Relaxed surfaces of Be3As2SiSe2 (P-4m2)

Miller indices refer to the conventional cell with roughly a = 3.7 Å, c = 20.9 Å. A slab's termination, or an adsorbate's site, needn't be the most stable one. Unless it was free, the lattice is the bulk crystal's, which may come from another functional.

A (118) slab (24 As, 36 Be, 24 Se and 12 Si atoms), relaxed in r2SCAN:
96
Lattice="5.2589 0 0 0 29.6667 0 0 0 23.4662" pbc="T T F"
As 1.229 14.804 6.74
As 1.168 10.943 6.818
As 1.239 18.501 6.767
As 1.301 22.357 6.811
Se 1.29 7.202 7.047
Se 1.331 3.549 7.127
Se 1.393 25.945 7.083
Se 1.36 29.582 7.126
Si 2.263 12.93 7.419
Be 2.326 16.631 7.361
Si 2.325 20.47 7.421
Be 2.252 9.092 7.479
Be 2.44 24.104 7.548
Be 2.331 5.387 7.636
Be 2.395 27.761 7.644
Be 2.368 1.734 7.674
Be 0.09 14.735 8.777
As 4.005 16.539 8.761
Si 0.061 18.504 8.818
Be 0.161 22.254 8.843
Be 0.031 7.22 8.901
As 3.95 9.018 8.86
Si 0.002 10.973 8.875
Be 0.138 25.912 8.923
Be 0.081 3.544 8.975
Se 4.011 5.374 9.013
As 3.986 12.958 8.98
As 4.046 20.476 8.972
Se 4.093 24.08 8.959
Se 4.071 27.735 9.023
Be 0.112 29.562 8.975
Se 4.043 1.718 9.055
As 1.338 7.17 10.746
As 1.337 14.699 10.661
Si 2.687 16.639 10.747
Se 1.386 3.527 10.849
Si 2.654 9.12 10.842
Be 2.639 12.893 10.806
As 1.368 18.592 10.799
Be 2.702 20.407 10.8
Se 1.409 22.241 10.755
Be 2.753 24.058 10.8
Se 1.431 25.886 10.797
Se 1.415 29.538 10.846
Be 2.723 1.697 10.897
Be 2.683 5.371 10.86
As 1.322 11.077 10.855
Be 2.749 27.714 10.86
As 3.952 12.832 12.611
Si 0.025 14.789 12.624
Be 0.054 18.539 12.606
Se 4.015 20.383 12.617
Be 0.093 22.212 12.569
Se 4.044 24.038 12.62
Be 0.119 25.862 12.606
Se 4.038 1.668 12.711
Be 0.072 3.502 12.666
As 3.998 5.317 12.667
Si 0.057 7.27 12.719
Be 0.009 11.016 12.66
As 3.967 16.74 12.72
Se 4.061 27.69 12.669
Be 0.123 29.518 12.667
As 3.966 9.211 12.806
Se 1.414 22.191 14.411
Se 1.442 25.841 14.444
As 1.416 3.433 14.494
As 1.357 10.951 14.486
Se 1.382 18.535 14.453
Be 2.711 20.366 14.491
Be 2.741 24.014 14.491
Be 2.767 27.664 14.543
Se 1.463 29.496 14.507
Be 2.79 1.655 14.623
Si 2.69 5.405 14.648
Si 2.632 12.936 14.591
As 1.32 14.892 14.606
Be 2.66 16.689 14.565
As 1.375 7.37 14.706
Be 2.72 9.174 14.689
Be 4.961 18.522 15.83
Be 4.998 22.175 15.793
Be 5.025 25.815 15.822
Be 5.069 29.472 15.918
Si 4.954 3.439 16.045
Si 4.893 10.979 16.047
Be 4.881 14.818 15.987
Be 4.955 7.279 16.105
Se 3.96 20.36 16.339
Se 3.99 23.994 16.34
Se 3.919 16.708 16.419
Se 4.022 27.631 16.384
As 3.797 12.967 16.648
As 3.93 1.552 16.655
As 3.868 5.409 16.699
As 3.858 9.106 16.726

A (100) slab (12 As, 18 Be, 12 Se and 6 Si atoms), relaxed in r2SCAN with the first 16 atoms held:
48
Lattice="3.7186 0 0 0 20.9194 0 0 0 23.1965" pbc="T T F"
Be 0 0 10.669
As 1.859 1.237 10.669
Be 0 5.368 10.669
Se 1.859 6.646 10.669
Be 0 10.46 10.669
Se 1.859 11.731 10.669
Be 0 15.552 10.669
As 1.859 16.789 10.669
Si 1.859 2.685 12.528
As 0 4.131 12.528
Be 1.859 7.918 12.528
Se 0 9.188 12.528
Be 1.859 13.002 12.528
Se 0 14.274 12.528
Si 1.859 18.234 12.528
As 0 19.683 12.528
As 1.859 1.412 6.767
As 1.859 16.961 6.772
Se 1.859 6.719 6.878
Se 1.859 11.781 6.9
Be 0 0.331 7.326
Be 0 5.687 7.331
Be 0 10.801 7.428
Be 0 15.902 7.435
Si 1.859 2.633 8.702
Si 1.859 18.18 8.71
As 0 4.087 8.822
Be 1.859 7.895 8.76
Se 0 9.164 8.849
Be 1.859 12.988 8.773
Se 0 14.251 8.845
As 0 19.655 8.805
As 1.859 1.202 14.418
Be 0 5.339 14.426
Se 1.859 6.61 14.397
Be 0 10.444 14.409
Se 1.859 11.71 14.361
Be 0 15.524 14.427
As 1.859 16.779 14.398
Be 0 20.867 14.45
Si 1.859 3.006 15.844
Be 1.859 8.277 15.779
Be 1.859 13.344 15.775
Si 1.859 18.557 15.859
Se 0 9.251 16.308
Se 0 14.324 16.321
As 0 4.181 16.542
As 0 19.734 16.563

A (100) slab (12 As, 18 Be, 12 Se and 6 Si atoms), relaxed in r2SCAN with the first 16 atoms held:
48
Lattice="3.7186 0 0 0 20.9194 0 0 0 23.1965" pbc="T T F"
Be 0 0 10.669
As 1.859 1.237 10.669
Be 0 5.368 10.669
Se 1.859 6.646 10.669
Be 0 10.46 10.669
Se 1.859 11.731 10.669
Be 0 15.552 10.669
As 1.859 16.789 10.669
Si 1.859 2.685 12.528
As 0 4.131 12.528
Be 1.859 7.918 12.528
Se 0 9.188 12.528
Be 1.859 13.002 12.528
Se 0 14.274 12.528
Si 1.859 18.234 12.528
As 0 19.683 12.528
As 1.859 1.33 6.825
As 1.859 16.945 6.772
Se 1.859 6.722 6.876
Se 1.859 11.784 6.899
Be 0 0.333 7.328
Be 0 5.692 7.329
Be 0 10.806 7.428
Be 0 15.912 7.429
Si 1.859 2.631 8.715
Si 1.859 18.176 8.7
As 0 4.083 8.811
Be 1.859 7.898 8.761
Se 0 9.165 8.847
Be 1.859 12.995 8.773
Se 0 14.254 8.844
As 0 19.642 8.817
As 1.859 1.205 14.418
Be 0 5.338 14.429
Se 1.859 6.611 14.395
Be 0 10.445 14.409
Se 1.859 11.711 14.362
Be 0 15.527 14.426
As 1.859 16.784 14.4
Be 0 20.866 14.452
Si 1.859 3.015 15.84
Be 1.859 8.278 15.778
Be 1.859 13.347 15.775
Si 1.859 18.566 15.859
Se 0 9.252 16.308
Se 0 14.327 16.32
As 0 4.181 16.548
As 0 19.737 16.569

A (001) slab (8 As, 12 Be, 8 Se and 4 Si atoms), relaxed in r2SCAN:
32
Lattice="5.2589 0 0 0 5.2589 0 0 0 34.8194" pbc="T T F"
Be 0 0 8.062
Se 1.415 1.415 8.142
Se 3.844 3.844 8.142
Be 2.629 0 9.469
Be 0 2.629 9.469
Se 3.946 1.312 10.763
Se 1.312 3.946 10.763
Be 0 0 12.042
Be 2.629 2.629 12.04
As 1.315 1.315 13.278
As 3.944 3.944 13.278
Si 2.629 0 14.724
Si 0 2.629 14.724
As 3.945 1.314 16.172
As 1.314 3.945 16.172
Be 0 0 17.41
Be 2.629 2.629 17.409
As 1.315 1.315 18.647
As 3.944 3.944 18.647
Si 2.629 0 20.096
Si 0 2.629 20.096
As 3.944 1.315 21.542
As 1.315 3.944 21.542
Be 0 0 22.78
Be 2.629 2.629 22.778
Se 1.317 1.317 24.057
Se 3.942 3.942 24.057
Be 2.629 0 25.35
Be 0 2.629 25.35
Se 4.044 1.214 26.677
Se 1.214 4.044 26.677
Be 2.629 2.629 26.757

A (101) slab (12 As, 18 Be, 12 Se and 6 Si atoms), relaxed in r2SCAN with the first 18 atoms held:
48
Lattice="3.7186 0 0 0 21.2474 0 0 0 24.6361" pbc="T T F"
Se 1.859 10.899 10.364
Si 1.859 1.668 10.611
As 0 3.091 10.864
Be 0 14.661 11.032
As 1.859 15.879 11.249
Be 1.859 6.819 11.527
Se 0 8.07 11.749
Be 0 19.946 11.972
As 1.859 21.164 12.188
Be 1.859 11.825 12.417
Se 0 13.077 12.639
Be 0 3.983 12.911
Se 1.859 5.242 13.135
Si 1.859 16.976 13.332
As 0 18.403 13.586
Be 0 8.997 13.802
Se 1.859 10.248 14.025
Si 1.859 1.017 14.272
As 0 3.893 6.92
Si 1.859 2.566 7.182
As 1.859 16.739 7.416
Be 0 15.707 7.847
Se 0 8.789 8.035
As 1.859 0.603 8.435
Be 1.859 7.732 8.387
Be 0 20.737 8.631
Se 0 13.71 8.859
Be 0 4.609 9.203
Be 1.859 12.681 9.225
Se 1.859 5.85 9.451
Si 1.859 17.573 9.549
As 0 19 9.922
Be 0 9.623 10.116
As 0 2.434 14.504
Be 0 13.957 14.784
As 1.859 15.234 14.923
Be 1.859 6.171 15.25
Se 0 7.413 15.375
Be 0 19.344 15.619
As 1.859 20.716 16.02
Be 1.859 11.313 16.148
Be 0 3.738 16.267
Se 0 12.522 16.368
Si 1.859 16.797 16.622
Se 1.859 4.655 16.888
Be 0 8.849 17.039
As 0 17.836 17.527
Se 1.859 9.687 17.721

A (101) slab (12 As, 18 Be, 12 Se and 6 Si atoms), relaxed in r2SCAN with the first 18 atoms held:
48
Lattice="3.7186 0 0 0 21.2474 0 0 0 24.6361" pbc="T T F"
Se 1.859 10.899 10.364
Si 1.859 1.668 10.611
As 0 3.091 10.864
Be 0 14.661 11.032
As 1.859 15.879 11.249
Be 1.859 6.819 11.527
Se 0 8.07 11.749
Be 0 19.946 11.972
As 1.859 21.164 12.188
Be 1.859 11.825 12.417
Se 0 13.077 12.639
Be 0 3.983 12.911
Se 1.859 5.242 13.135
Si 1.859 16.976 13.332
As 0 18.403 13.586
Be 0 8.997 13.802
Se 1.859 10.248 14.025
Si 1.859 1.017 14.272
As 0 3.892 6.913
Si 1.859 2.571 7.191
As 1.859 16.741 7.413
Be 0 15.708 7.847
Se 0 8.791 8.033
As 1.859 0.605 8.433
Be 1.859 7.735 8.388
Be 0 20.737 8.628
Se 0 13.711 8.858
Be 0 4.61 9.203
Be 1.859 12.681 9.226
Se 1.859 5.853 9.452
Si 1.859 17.572 9.548
As 0 19.001 9.922
Be 0 9.623 10.116
As 0 2.431 14.509
Be 0 13.956 14.784
As 1.859 15.234 14.923
Be 1.859 6.172 15.249
Se 0 7.413 15.375
Be 0 19.382 15.629
As 1.859 20.63 15.927
Be 1.859 11.312 16.148
Be 0 3.743 16.267
Se 0 12.522 16.369
Si 1.859 16.799 16.621
Se 1.859 4.659 16.891
Be 0 8.848 17.04
As 0 17.831 17.53
Se 1.859 9.687 17.723
